Relaxed structures from a DFT study of these cases:
- the reaction Al* + F* + HCOOH(g) → Al(HCOO)* + HF(g) at a top Al atom (originally bonded to 3 F and 3 O) on fluorinated α-Al2O3(0001), with 10.2 F per nm²
- the reaction Al(HCOO)* + 2 F* → Al vacancy + AlF2(HCOO)(g) at a top Al atom (originally bonded to 3 F and 3 O) on fluorinated α-Al2O3(0001), with 10.2 F per nm²
- the reaction Al* + 3 F* → Al vacancy + AlF3(g) at a top Al atom (originally bonded to 3 F and 3 O) on fluorinated α-Al2O3(0001), with 10.2 F per nm²
- the reaction Al* + 3 F* + HCOOH(g) → Al vacancy + AlF2(HCOO)(g) + HF(g) at a top Al atom (originally bonded to 3 F and 3 O) on fluorinated α-Al2O3(0001), with 10.2 F per nm²
- a top Al atom (originally bonded to 3 F and 3 O) carrying 1 HCOO (the surface has 1 F fewer) on fluorinated α-Al2O3(0001), with 10.2 F per nm²

They can include metastable forms and reference structures, such as a clean host or a free molecule. Learned potentials proposed many of the starting structures, and made any amorphous part.

A slab (Al56CF27HO72), relaxed in r2SCAN+rVV10 with the first 42 atoms held:
157
Lattice="12.5758 0 0 -6.2879 10.891 0 0 0 30" pbc="T T F"
F 8.126 1.446 6.001
F 3.639 3.002 6.001
F -0.848 4.56 6
F 7.23 6.113 6.001
F 2.74 7.672 6
F -1.755 9.225 6
F 6.331 10.783 6
Al 0.031 0.167 7.603
Al 8.114 1.724 7.604
Al 3.624 3.28 7.603
Al -0.867 4.836 7.604
Al 7.217 6.391 7.604
Al 2.726 7.947 7.604
Al -1.766 9.503 7.603
F 8.436 0.029 8.319
F 3.944 1.584 8.319
F -0.547 3.14 8.318
F 7.538 4.697 8.318
F 3.046 6.253 8.318
F -1.445 7.808 8.318
F 6.639 9.364 8.318
O 11.106 0.622 8.385
O 1.325 1.072 8.357
O 6.614 2.178 8.385
O 9.409 2.628 8.357
O 2.123 3.734 8.385
O 4.918 4.184 8.357
O -2.368 5.29 8.385
O 0.427 5.74 8.357
O 5.716 6.846 8.385
O -4.065 7.295 8.357
O 1.225 8.402 8.385
O 4.02 8.852 8.357
O -3.267 9.957 8.384
O -0.472 10.407 8.357
Al 5.508 1.033 9.221
Al 1.017 2.589 9.221
Al 9.102 4.145 9.221
Al 4.61 5.701 9.221
Al 0.118 7.257 9.221
Al -4.372 8.813 9.221
Al 3.712 10.369 9.221
Al 2.663 0.473 9.542
Al 10.745 2.024 9.546
Al 6.254 3.58 9.547
Al 1.766 5.136 9.54
Al -2.729 6.691 9.542
Al 5.359 8.25 9.541
Al 0.868 9.809 9.539
O 4.287 0.11 10.461
O 6.816 0.523 10.487
O 9.608 0.899 10.473
O -0.201 1.665 10.471
O 2.322 2.085 10.489
O 5.119 2.455 10.468
O 7.882 3.222 10.471
O 10.406 3.635 10.488
O 0.628 4.013 10.469
O 3.386 4.784 10.46
O 5.918 5.199 10.481
O 8.713 5.566 10.472
O -1.1 6.328 10.468
O 1.422 6.748 10.487
O 4.221 7.127 10.467
O 6.985 7.89 10.469
O -3.068 8.306 10.485
O -0.268 8.677 10.461
O 2.493 9.445 10.468
O 5.018 9.862 10.489
O -4.762 10.235 10.468
Al 0.018 0.012 11.297
Al 8.093 1.567 11.313
Al 3.611 3.13 11.306
Al -0.885 4.669 11.292
Al 7.199 6.229 11.297
Al 2.709 7.79 11.289
Al -1.777 9.349 11.273
Al 5.374 1.037 11.83
Al 0.895 2.581 11.825
Al 8.954 4.135 11.832
Al 4.481 5.702 11.815
Al -0.012 7.248 11.808
Al -4.508 8.812 11.816
Al 3.581 10.368 11.819
O 11.155 0.513 12.634
O 3.861 1.691 12.645
O 6.672 2.057 12.633
O 2.174 3.621 12.638
O 4.689 4.066 12.619
O -2.32 5.177 12.635
O 5.765 6.746 12.628
O 8.289 7.154 12.647
O -1.533 7.906 12.63
O 1.279 8.283 12.618
O -3.226 9.856 12.63
O -0.698 10.261 12.633
O 8.359 0.134 12.663
O 1.108 0.927 12.661
O 9.188 2.482 12.658
O -0.623 3.249 12.652
O 7.447 4.801 12.666
O 0.206 5.601 12.663
O 2.965 6.364 12.651
O 3.801 8.711 12.65
O 6.562 9.476 12.656
Al 2.757 0.581 13.606
Al 10.806 2.124 13.576
Al 6.281 3.662 13.633
Al 1.844 5.223 13.574
Al -2.668 6.784 13.561
Al 5.428 8.35 13.581
Al 0.935 9.898 13.559
Al -1.926 9.342 13.846
Al 12.467 0.01 13.889
Al 7.927 1.55 13.925
Al 3.516 3.113 13.913
Al -1.008 4.663 13.886
Al 7.069 6.227 13.887
Al 2.595 7.777 13.877
O 2.378 1.976 14.746
F 5.076 2.699 14.678
O 10.464 3.53 14.739
O -2.995 8.186 14.725
F -0.317 8.756 14.665
O 5.067 9.759 14.742
O 6.864 0.369 14.773
F 9.529 1.004 14.82
O -0.422 1.521 14.768
O 7.676 3.078 14.778
F 0.554 4.126 14.806
O 3.165 4.644 14.763
O 5.972 5.12 14.756
F 8.649 5.686 14.802
O -1.318 6.177 14.784
O 1.484 6.641 14.758
F 4.152 7.239 14.798
O 6.778 7.753 14.76
O 2.269 9.275 14.763
F -4.838 10.342 14.828
O -2.203 10.815 14.797
Al -0.031 7.135 15.424
Al 0.875 2.432 15.508
Al 8.962 3.988 15.511
Al 4.463 5.533 15.524
Al -4.497 8.649 15.498
Al 3.554 10.204 15.498
Al 5.436 0.448 15.825
F 5.275 1.624 16.961
O -0.636 9.885 16.957
F 0.827 2.723 17.114
F 8.999 4.283 17.117
F 4.397 5.868 17.121
O -0.123 7.71 17.089
F -4.422 8.863 17.117
F 3.457 10.413 17.117
C -0.374 8.859 17.596
H -0.351 8.9 18.688

A slab (Al56CF27HO72), relaxed in r2SCAN+rVV10 with the first 42 atoms held:
157
Lattice="12.5758 0 0 -6.2879 10.891 0 0 0 30" pbc="T T F"
F 8.126 1.446 6.001
F 3.639 3.002 6.001
F -0.848 4.56 6
F 7.23 6.113 6.001
F 2.74 7.672 6
F -1.755 9.225 6
F 6.331 10.783 6
Al 0.031 0.167 7.603
Al 8.114 1.724 7.604
Al 3.624 3.28 7.603
Al -0.867 4.836 7.604
Al 7.217 6.391 7.604
Al 2.726 7.947 7.604
Al -1.766 9.503 7.603
F 8.436 0.029 8.319
F 3.944 1.584 8.319
F -0.547 3.14 8.318
F 7.538 4.697 8.318
F 3.046 6.253 8.318
F -1.445 7.808 8.318
F 6.639 9.364 8.318
O 11.106 0.622 8.385
O 1.325 1.072 8.357
O 6.614 2.178 8.385
O 9.409 2.628 8.357
O 2.123 3.734 8.385
O 4.918 4.184 8.357
O -2.368 5.29 8.385
O 0.427 5.74 8.357
O 5.716 6.846 8.385
O -4.065 7.295 8.357
O 1.225 8.402 8.385
O 4.02 8.852 8.357
O -3.267 9.957 8.384
O -0.472 10.407 8.357
Al 5.508 1.033 9.221
Al 1.017 2.589 9.221
Al 9.102 4.145 9.221
Al 4.61 5.701 9.221
Al 0.118 7.257 9.221
Al -4.372 8.813 9.221
Al 3.712 10.369 9.221
Al 2.66 0.468 9.542
Al 10.749 2.026 9.541
Al 6.258 3.585 9.539
Al 1.765 5.141 9.543
Al -2.73 6.692 9.546
Al 5.356 8.248 9.546
Al 0.867 9.803 9.54
O 4.29 0.105 10.468
O 6.811 0.524 10.487
O 9.61 0.903 10.468
O -0.201 1.666 10.468
O 2.322 2.083 10.485
O 5.122 2.453 10.461
O 7.883 3.222 10.467
O 10.408 3.639 10.489
O 0.628 4.012 10.467
O 3.389 4.778 10.462
O 5.918 5.191 10.487
O 8.71 5.566 10.472
O -1.1 6.333 10.471
O 1.424 6.753 10.489
O 4.221 7.122 10.468
O 6.983 7.889 10.472
O -3.068 8.303 10.489
O -0.27 8.68 10.469
O 2.488 9.451 10.46
O 5.019 9.866 10.481
O -4.761 10.234 10.472
Al 0.013 0.005 11.298
Al 8.098 1.567 11.289
Al 3.613 3.126 11.273
Al -0.881 4.679 11.297
Al 7.195 6.235 11.313
Al 2.713 7.798 11.305
Al -1.783 9.337 11.292
Al 5.378 1.024 11.808
Al 0.882 2.588 11.816
Al 8.971 4.145 11.819
Al 4.476 5.705 11.831
Al -0.003 7.249 11.825
Al -4.521 8.802 11.832
Al 3.582 10.369 11.815
O 11.155 0.523 12.628
O 1.103 0.93 12.647
O 3.856 1.682 12.63
O 6.669 2.06 12.619
O 2.164 3.632 12.63
O 4.692 4.038 12.634
O -2.32 5.181 12.633
O 2.963 6.359 12.645
O 5.774 6.725 12.633
O 1.275 8.288 12.638
O 3.79 8.734 12.619
O -3.218 9.845 12.635
O 8.354 0.141 12.652
O 9.19 2.488 12.651
O -0.624 3.252 12.655
O 7.461 4.801 12.663
O 0.21 5.595 12.66
O 8.289 7.15 12.657
O -1.521 7.917 12.652
O 6.548 9.468 12.667
O -0.692 10.268 12.663
Al 2.721 0.56 13.562
Al 10.818 2.126 13.581
Al 6.325 3.675 13.56
Al 1.858 5.249 13.605
Al -2.668 6.791 13.575
Al 5.382 8.33 13.634
Al 0.945 9.89 13.575
Al 3.464 3.119 13.846
Al 12.458 0.004 13.887
Al 7.985 1.554 13.878
Al -1.007 4.677 13.888
Al 7.029 6.219 13.924
Al 2.617 7.78 13.912
Al -1.906 9.331 13.887
O 2.395 1.962 14.726
F 5.073 2.533 14.666
O 10.457 3.535 14.741
O 1.479 6.643 14.746
F 4.177 7.367 14.677
O -3.01 8.197 14.738
O 6.873 0.418 14.758
F 9.542 1.015 14.799
O -0.408 1.53 14.762
O 7.66 3.053 14.765
F 0.552 4.119 14.826
O 3.187 4.592 14.796
O 5.966 5.037 14.773
F 8.631 5.672 14.818
O -1.322 6.187 14.765
O 6.778 7.746 14.779
F -0.343 8.793 14.808
O 2.266 9.31 14.762
O 5.073 9.788 14.757
F -4.825 10.354 14.801
O -2.216 10.844 14.784
Al 5.359 0.911 15.424
Al 0.893 2.428 15.498
Al 8.946 3.982 15.499
Al -0.025 7.096 15.508
Al -4.511 8.656 15.511
Al 3.563 10.199 15.524
Al 4.537 5.116 15.825
O 4.755 3.664 16.959
F 4.374 6.293 16.96
O 5.266 1.488 17.088
F 0.972 2.654 17.115
F 8.856 4.204 17.117
F -0.082 7.374 17.116
F -4.47 8.958 17.115
F 3.485 10.53 17.121
C 5.015 2.637 17.596
H 5.039 2.677 18.689

A slab (Al56CF27HO72), relaxed in r2SCAN+rVV10 with the first 42 atoms held:
157
Lattice="12.5758 0 0 -6.2879 10.891 0 0 0 30" pbc="T T F"
F 8.126 1.446 6.001
F 3.639 3.002 6.001
F -0.848 4.56 6
F 7.23 6.113 6.001
F 2.74 7.672 6
F -1.755 9.225 6
F 6.331 10.783 6
Al 0.031 0.167 7.603
Al 8.114 1.724 7.604
Al 3.624 3.28 7.603
Al -0.867 4.836 7.604
Al 7.217 6.391 7.604
Al 2.726 7.947 7.604
Al -1.766 9.503 7.603
F 8.436 0.029 8.319
F 3.944 1.584 8.319
F -0.547 3.14 8.318
F 7.538 4.697 8.318
F 3.046 6.253 8.318
F -1.445 7.808 8.318
F 6.639 9.364 8.318
O 11.106 0.622 8.385
O 1.325 1.072 8.357
O 6.614 2.178 8.385
O 9.409 2.628 8.357
O 2.123 3.734 8.385
O 4.918 4.184 8.357
O -2.368 5.29 8.385
O 0.427 5.74 8.357
O 5.716 6.846 8.385
O -4.065 7.295 8.357
O 1.225 8.402 8.385
O 4.02 8.852 8.357
O -3.267 9.957 8.384
O -0.472 10.407 8.357
Al 5.508 1.033 9.221
Al 1.017 2.589 9.221
Al 9.102 4.145 9.221
Al 4.61 5.701 9.221
Al 0.118 7.257 9.221
Al -4.372 8.813 9.221
Al 3.712 10.369 9.221
Al 2.663 0.47 9.542
Al 10.747 2.026 9.543
Al 6.255 3.581 9.543
Al 1.765 5.137 9.542
Al -2.728 6.693 9.543
Al 5.357 8.249 9.543
Al 0.866 9.805 9.543
O 4.29 0.109 10.467
O 6.814 0.524 10.487
O 9.61 0.9 10.468
O -0.203 1.666 10.468
O 2.32 2.083 10.486
O 5.119 2.456 10.465
O 7.883 3.223 10.467
O 10.406 3.637 10.488
O 0.627 4.012 10.467
O 3.39 4.779 10.466
O 5.915 5.194 10.487
O 8.711 5.567 10.469
O -1.101 6.333 10.468
O 1.423 6.749 10.488
O 4.221 7.124 10.467
O 6.984 7.889 10.469
O -3.068 8.305 10.488
O -0.271 8.679 10.467
O 2.493 9.445 10.468
O 5.017 9.861 10.488
O -4.763 10.235 10.467
Al 0.015 0.011 11.295
Al 8.097 1.566 11.295
Al 3.608 3.122 11.296
Al -0.884 4.677 11.294
Al 7.2 6.231 11.298
Al 2.71 7.79 11.294
Al -1.782 9.346 11.295
Al 5.377 1.032 11.823
Al 0.887 2.588 11.82
Al 8.964 4.142 11.823
Al 4.478 5.697 11.819
Al -0.013 7.254 11.821
Al -4.506 8.809 11.82
Al 3.579 10.366 11.82
O 11.154 0.514 12.63
O 1.101 0.929 12.65
O 3.859 1.697 12.635
O 6.67 2.07 12.62
O 2.171 3.626 12.631
O 4.694 4.046 12.643
O -2.323 5.182 12.629
O 0.204 5.597 12.65
O 5.762 6.738 12.63
O -1.525 7.921 12.65
O 1.273 8.295 12.628
O -3.22 9.85 12.627
O 8.359 0.139 12.653
O 9.19 2.486 12.65
O -0.625 3.252 12.653
O 7.452 4.802 12.659
O 2.967 6.363 12.65
O 8.288 7.152 12.65
O 3.798 8.71 12.65
O 6.56 9.474 12.654
O -0.694 10.267 12.654
Al 2.732 0.577 13.57
Al 10.813 2.127 13.578
Al 6.306 3.666 13.599
Al 1.834 5.234 13.578
Al -2.661 6.796 13.576
Al 5.423 8.348 13.58
Al 0.933 9.908 13.582
Al 12.459 0.006 13.89
Al 7.967 1.567 13.886
Al 3.493 3.112 13.894
Al -1.014 4.677 13.888
Al 7.066 6.223 13.89
Al 2.577 7.783 13.887
Al -1.916 9.347 13.89
O 6.871 0.431 14.738
O 2.369 1.979 14.73
F 5.063 2.563 14.741
O 10.457 3.535 14.736
O 5.959 5.089 14.743
O 1.47 6.642 14.731
O -3.021 8.202 14.733
O 5.063 9.756 14.739
F 9.537 1.012 14.806
O -0.424 1.522 14.763
O 7.668 3.079 14.765
F 0.548 4.125 14.813
O 3.171 4.63 14.765
F 8.634 5.683 14.811
O -1.323 6.192 14.76
F 4.143 7.236 14.803
O 6.762 7.742 14.764
F -0.347 8.787 14.801
O 2.27 9.297 14.762
F -4.845 10.346 14.812
O -2.232 10.87 14.753
Al 0.87 2.432 15.507
Al 8.956 3.991 15.51
Al 4.458 5.541 15.518
Al -0.03 7.097 15.516
Al -4.521 8.653 15.511
Al 3.559 10.208 15.511
Al 5.38 0.759 15.604
F 0.874 2.662 17.121
F 8.937 4.242 17.121
F 4.434 5.836 17.121
F -0.031 7.294 17.132
F -4.519 8.918 17.12
O -0.745 10.466 17.133
F 3.513 10.475 17.12
O 5.244 1.716 17.186
C 5.39 0.613 17.827
H 5.379 0.595 18.918

A slab (Al56CF27HO72), relaxed in r2SCAN+rVV10 with the first 42 atoms held:
157
Lattice="12.5758 0 0 -6.2879 10.891 0 0 0 30" pbc="T T F"
F 8.126 1.446 6.001
F 3.639 3.002 6.001
F -0.848 4.56 6
F 7.23 6.113 6.001
F 2.74 7.672 6
F -1.755 9.225 6
F 6.331 10.783 6
Al 0.031 0.167 7.603
Al 8.114 1.724 7.604
Al 3.624 3.28 7.603
Al -0.867 4.836 7.604
Al 7.217 6.391 7.604
Al 2.726 7.947 7.604
Al -1.766 9.503 7.603
F 8.436 0.029 8.319
F 3.944 1.584 8.319
F -0.547 3.14 8.318
F 7.538 4.697 8.318
F 3.046 6.253 8.318
F -1.445 7.808 8.318
F 6.639 9.364 8.318
O 11.106 0.622 8.385
O 1.325 1.072 8.357
O 6.614 2.178 8.385
O 9.409 2.628 8.357
O 2.123 3.734 8.385
O 4.918 4.184 8.357
O -2.368 5.29 8.385
O 0.427 5.74 8.357
O 5.716 6.846 8.385
O -4.065 7.295 8.357
O 1.225 8.402 8.385
O 4.02 8.852 8.357
O -3.267 9.957 8.384
O -0.472 10.407 8.357
Al 5.508 1.033 9.221
Al 1.017 2.589 9.221
Al 9.102 4.145 9.221
Al 4.61 5.701 9.221
Al 0.118 7.257 9.221
Al -4.372 8.813 9.221
Al 3.712 10.369 9.221
Al 2.672 0.476 9.54
Al 10.748 2.031 9.537
Al 6.252 3.583 9.548
Al 1.766 5.133 9.548
Al -2.729 6.693 9.539
Al 5.358 8.246 9.539
Al 0.866 9.806 9.539
O 4.3 0.106 10.467
O 6.819 0.518 10.496
O 9.615 0.905 10.478
O -0.206 1.67 10.465
O 2.325 2.083 10.489
O 5.13 2.452 10.476
O 7.882 3.223 10.468
O 10.41 3.64 10.489
O 0.624 4.01 10.478
O 3.388 4.778 10.463
O 5.917 5.199 10.473
O 8.714 5.57 10.472
O -1.11 6.336 10.466
O 1.419 6.747 10.478
O 4.219 7.126 10.464
O 6.985 7.895 10.461
O -3.065 8.307 10.482
O -0.272 8.683 10.47
O 2.496 9.444 10.464
O 5.018 9.867 10.489
O -4.752 10.242 10.466
Al 0.031 0.019 11.277
Al 8.086 1.572 11.305
Al 3.614 3.125 11.326
Al -0.892 4.687 11.308
Al 7.186 6.231 11.298
Al 2.706 7.773 11.285
Al -1.783 9.347 11.284
Al 5.393 1.049 11.848
Al 0.908 2.611 11.83
Al 8.944 4.179 11.822
Al 4.468 5.689 11.827
Al -0.018 7.237 11.814
Al -4.494 8.801 11.811
Al 3.589 10.35 11.796
O 11.179 0.509 12.63
O 3.878 1.673 12.641
O 9.189 2.521 12.636
O 4.706 4.055 12.623
O 7.435 4.805 12.647
O 0.197 5.598 12.629
O 5.766 6.743 12.614
O 8.299 7.159 12.627
O 1.274 8.287 12.598
O 3.798 8.708 12.643
O 6.57 9.48 12.63
O -3.199 9.851 12.612
O 8.398 0.143 12.661
O 1.074 0.961 12.654
O 6.711 2.04 12.668
O -0.626 3.227 12.678
O 2.196 3.606 12.651
O -2.305 5.141 12.666
O 2.952 6.35 12.653
O -1.521 7.913 12.657
O -0.679 10.278 12.695
Al 10.759 2.101 13.398
Al 2.704 0.559 13.527
Al 0.952 9.882 13.505
Al -2.674 6.782 13.613
Al 5.436 8.33 13.556
Al 6.293 3.667 13.66
Al 1.809 5.183 13.656
Al 8.054 1.606 13.94
Al 3.552 3.114 13.943
Al -0.949 4.676 13.928
Al 7.096 6.248 13.885
Al 2.58 7.746 13.863
Al -1.887 9.316 13.876
Al 6.207 10.855 13.882
F 7.002 0.382 14.708
O 2.504 1.934 14.742
F 5.111 2.733 14.719
F 8.701 5.694 14.671
O 1.469 6.671 14.736
O 6.788 7.789 14.723
O -3.027 8.244 14.738
O 2.22 9.269 14.727
O 5.061 9.739 14.706
F -2.247 10.803 14.712
O 7.707 3.116 14.793
F 0.577 4.261 14.751
O 3.203 4.657 14.772
O 6.001 5.149 14.758
O -1.323 6.202 14.78
F 4.15 7.255 14.796
F -0.35 8.827 14.818
O 9.647 1.072 14.87
O 10.521 3.499 14.891
O -4.848 10.548 14.893
O -0.399 1.493 14.991
Al 3.518 10.212 15.324
Al 4.489 5.556 15.522
Al -0.025 7.116 15.51
Al -4.548 8.799 15.466
Al 1.276 1.311 15.739
Al 8.837 4.062 15.738
Al 10.74 2.028 16.007
F 9.456 2.794 16.93
F 8.461 5.072 16.991
F 4.433 5.864 17.127
F -0.028 7.36 17.127
F -4.616 8.975 17.103
O 3.599 10.101 17.118
F 1.191 1.633 17.339
O 11.124 1.02 17.477
C 4.324 10.828 17.853
H 4.52 10.492 18.872

A slab (Al56CF27HO72), relaxed in r2SCAN+rVV10 with the first 42 atoms held:
157
Lattice="12.5758 0 0 -6.2879 10.891 0 0 0 30" pbc="T T F"
F 8.126 1.446 6.001
F 3.639 3.002 6.001
F -0.848 4.56 6
F 7.23 6.113 6.001
F 2.74 7.672 6
F -1.755 9.225 6
F 6.331 10.783 6
Al 0.031 0.167 7.603
Al 8.114 1.724 7.604
Al 3.624 3.28 7.603
Al -0.867 4.836 7.604
Al 7.217 6.391 7.604
Al 2.726 7.947 7.604
Al -1.766 9.503 7.603
F 8.436 0.029 8.319
F 3.944 1.584 8.319
F -0.547 3.14 8.318
F 7.538 4.697 8.318
F 3.046 6.253 8.318
F -1.445 7.808 8.318
F 6.639 9.364 8.318
O 11.106 0.622 8.385
O 1.325 1.072 8.357
O 6.614 2.178 8.385
O 9.409 2.628 8.357
O 2.123 3.734 8.385
O 4.918 4.184 8.357
O -2.368 5.29 8.385
O 0.427 5.74 8.357
O 5.716 6.846 8.385
O -4.065 7.295 8.357
O 1.225 8.402 8.385
O 4.02 8.852 8.357
O -3.267 9.957 8.384
O -0.472 10.407 8.357
Al 5.508 1.033 9.221
Al 1.017 2.589 9.221
Al 9.102 4.145 9.221
Al 4.61 5.701 9.221
Al 0.118 7.257 9.221
Al -4.372 8.813 9.221
Al 3.712 10.369 9.221
Al 2.67 0.476 9.544
Al 10.752 2.031 9.534
Al 6.247 3.583 9.546
Al 1.767 5.134 9.549
Al -2.728 6.693 9.538
Al 5.358 8.246 9.541
Al 0.868 9.806 9.539
O 4.299 0.104 10.474
O 6.814 0.518 10.486
O 9.616 0.903 10.467
O -0.201 1.668 10.463
O 2.324 2.082 10.494
O 5.121 2.451 10.477
O 7.871 3.234 10.45
O 10.412 3.645 10.479
O 0.628 4.011 10.475
O 3.384 4.78 10.467
O 5.913 5.198 10.476
O 8.711 5.575 10.473
O -1.108 6.337 10.467
O 1.421 6.754 10.489
O 4.22 7.126 10.469
O 6.989 7.891 10.468
O -3.063 8.303 10.488
O -0.264 8.684 10.476
O 2.498 9.439 10.466
O 5.021 9.861 10.487
O -4.749 10.24 10.47
Al 0.03 0.014 11.286
Al 8.08 1.575 11.278
Al 3.609 3.125 11.335
Al -0.887 4.683 11.296
Al 7.181 6.23 11.303
Al 2.714 7.776 11.301
Al -1.778 9.345 11.288
Al 0.906 2.601 11.833
Al 8.933 4.186 11.806
Al 4.463 5.691 11.829
Al 0 7.241 11.817
Al -4.485 8.797 11.817
Al 3.591 10.353 11.793
Al 5.38 1.044 11.851
O 8.38 0.14 12.626
O 11.2 0.503 12.611
O 9.161 2.529 12.565
O 4.695 4.058 12.625
O 0.197 5.595 12.625
O 5.768 6.741 12.618
O 1.284 8.299 12.635
O 6.585 9.475 12.631
O -3.188 9.844 12.619
O 1.079 0.959 12.671
O 3.867 1.668 12.66
O 6.69 2.045 12.651
O -0.632 3.213 12.661
O 2.189 3.602 12.659
O 7.434 4.817 12.653
O -2.324 5.142 12.671
O 2.955 6.36 12.668
O 8.312 7.144 12.653
O -1.502 7.913 12.655
O 3.802 8.711 12.652
O -0.671 10.278 12.71
Al 10.708 2.093 13.375
Al 0.974 9.9 13.523
Al 2.7 0.546 13.553
Al 6.268 3.67 13.644
Al -2.648 6.783 13.591
Al 5.453 8.331 13.551
Al 1.806 5.193 13.657
Al 8.043 1.624 13.892
Al -0.948 4.641 13.906
Al 7.092 6.232 13.898
Al 2.6 7.775 13.899
Al -1.871 9.314 13.88
Al 6.221 10.86 13.899
Al 3.524 3.098 13.963
F 7.015 0.401 14.705
O 9.666 1.111 14.665
F 5.096 2.735 14.723
O 7.69 3.153 14.73
F 0.572 4.269 14.747
O 6.797 7.773 14.73
O -3.002 8.218 14.73
O 5.085 9.714 14.7
F -2.236 10.792 14.729
O 2.487 1.917 14.784
O 10.512 3.424 14.777
O 3.184 4.651 14.779
O 5.98 5.146 14.762
O -1.328 6.173 14.755
O 1.475 6.689 14.751
F 4.149 7.247 14.827
O 2.287 9.322 14.789
F 8.636 5.641 14.866
F -0.337 8.814 14.85
O -4.819 10.511 14.889
O -0.388 1.414 15.092
Al 3.598 10.34 15.298
Al 4.469 5.546 15.522
Al -0.041 7.088 15.5
Al -4.524 8.777 15.456
Al 8.968 3.958 15.612
Al 1.28 1.247 15.802
Al 10.719 1.961 16.078
F 9.086 2.478 16.697
F 10.394 0.254 16.808
O -2.718 4.784 17.015
F 4.458 5.808 17.139
F -0.098 7.191 17.136
F -4.517 8.838 17.1
O -1.17 3.155 17.31
F 1.228 1.333 17.432
C -1.696 4.281 17.568
H -1.205 4.89 18.331

A slab (Al56CF27HO72), relaxed in r2SCAN+rVV10 with the first 42 atoms held:
157
Lattice="12.5758 0 0 -6.2879 10.891 0 0 0 30" pbc="T T F"
F 8.126 1.446 6.001
F 3.639 3.002 6.001
F -0.848 4.56 6
F 7.23 6.113 6.001
F 2.74 7.672 6
F -1.755 9.225 6
F 6.331 10.783 6
Al 0.031 0.167 7.603
Al 8.114 1.724 7.604
Al 3.624 3.28 7.603
Al -0.867 4.836 7.604
Al 7.217 6.391 7.604
Al 2.726 7.947 7.604
Al -1.766 9.503 7.603
F 8.436 0.029 8.319
F 3.944 1.584 8.319
F -0.547 3.14 8.318
F 7.538 4.697 8.318
F 3.046 6.253 8.318
F -1.445 7.808 8.318
F 6.639 9.364 8.318
O 11.106 0.622 8.385
O 1.325 1.072 8.357
O 6.614 2.178 8.385
O 9.409 2.628 8.357
O 2.123 3.734 8.385
O 4.918 4.184 8.357
O -2.368 5.29 8.385
O 0.427 5.74 8.357
O 5.716 6.846 8.385
O -4.065 7.295 8.357
O 1.225 8.402 8.385
O 4.02 8.852 8.357
O -3.267 9.957 8.384
O -0.472 10.407 8.357
Al 5.508 1.033 9.221
Al 1.017 2.589 9.221
Al 9.102 4.145 9.221
Al 4.61 5.701 9.221
Al 0.118 7.257 9.221
Al -4.372 8.813 9.221
Al 3.712 10.369 9.221
Al 2.667 0.476 9.545
Al 10.749 2.026 9.538
Al 1.772 5.136 9.539
Al -2.731 6.695 9.537
Al 5.361 8.248 9.54
Al 0.867 9.809 9.538
Al 6.247 3.579 9.554
O 4.297 0.113 10.472
O 6.818 0.519 10.495
O 9.61 0.907 10.475
O -0.206 1.671 10.457
O 2.325 2.085 10.489
O 5.121 2.451 10.489
O 7.88 3.225 10.477
O 10.405 3.645 10.489
O 0.632 4.013 10.463
O 3.39 4.779 10.463
O 5.923 5.193 10.482
O 8.712 5.569 10.478
O -1.111 6.336 10.46
O 1.423 6.753 10.475
O 4.224 7.123 10.463
O 6.992 7.885 10.466
O -3.066 8.301 10.487
O -0.272 8.687 10.467
O 2.496 9.445 10.464
O 5.018 9.864 10.479
O -4.754 10.237 10.463
Al 0.027 0.016 11.287
Al 8.081 1.568 11.307
Al 3.602 3.124 11.34
Al -0.875 4.68 11.272
Al 7.189 6.232 11.302
Al 2.714 7.777 11.286
Al -1.789 9.356 11.286
Al 0.909 2.599 11.825
Al 8.952 4.168 11.818
Al 4.467 5.687 11.822
Al -0.005 7.255 11.796
Al -4.49 8.809 11.821
Al 3.595 10.35 11.794
Al 5.361 1.053 11.87
O 11.176 0.489 12.614
O 1.067 0.963 12.642
O 9.199 2.516 12.648
O -0.627 3.235 12.64
O 2.192 3.616 12.64
O 4.701 4.055 12.625
O 0.195 5.613 12.6
O 5.768 6.732 12.613
O -1.497 7.929 12.641
O 1.28 8.296 12.598
O 3.8 8.701 12.636
O 6.559 9.464 12.604
O -3.187 9.851 12.609
O 8.401 0.145 12.667
O 3.841 1.668 12.692
O 6.701 2.039 12.671
O 7.465 4.799 12.704
O -2.334 5.163 12.686
O 2.957 6.357 12.652
O 8.309 7.138 12.66
O -0.676 10.288 12.702
Al 10.797 2.064 13.432
Al 0.954 9.883 13.511
Al 2.634 0.544 13.637
Al 6.255 3.652 13.65
Al 1.823 5.204 13.632
Al -2.63 6.828 13.568
Al 5.437 8.339 13.552
Al 8.067 1.58 13.934
Al -0.916 4.699 13.856
Al 7.067 6.249 13.894
Al 2.589 7.771 13.87
Al -1.89 9.349 13.877
Al 6.241 10.833 13.899
Al 3.508 3.096 13.964
F 6.994 0.383 14.71
F 5.079 2.735 14.735
F 0.596 4.282 14.686
O 1.465 6.687 14.726
O 6.78 7.782 14.718
O -3.004 8.229 14.717
O 2.243 9.303 14.724
O 5.049 9.736 14.695
F -2.244 10.823 14.737
O 2.405 1.988 14.808
O 7.661 3.083 14.796
O -2.014 3.499 14.767
O 3.191 4.663 14.771
O 5.991 5.134 14.767
O -1.328 6.19 14.763
F 4.142 7.246 14.81
F -0.345 8.831 14.814
O -4.816 10.479 14.793
O 9.635 1.161 14.94
O -0.452 1.445 14.889
F 8.633 5.657 15.005
Al 3.532 10.286 15.321
Al 8.959 3.99 15.403
Al -4.538 8.818 15.441
Al 4.476 5.555 15.518
Al -0.034 7.119 15.497
Al 1.088 1.683 15.885
Al 10.934 2.227 16.112
F -0.097 2.918 16.71
F 9.538 3.332 16.906
F 4.478 5.804 17.136
F -0.058 7.346 17.117
F -4.539 8.693 17.082
O 3.57 10.115 17.111
F 1.341 0.876 17.296
O 10.826 1.171 17.588
C 10.385 0.042 17.91
H 4.176 10.638 18.958
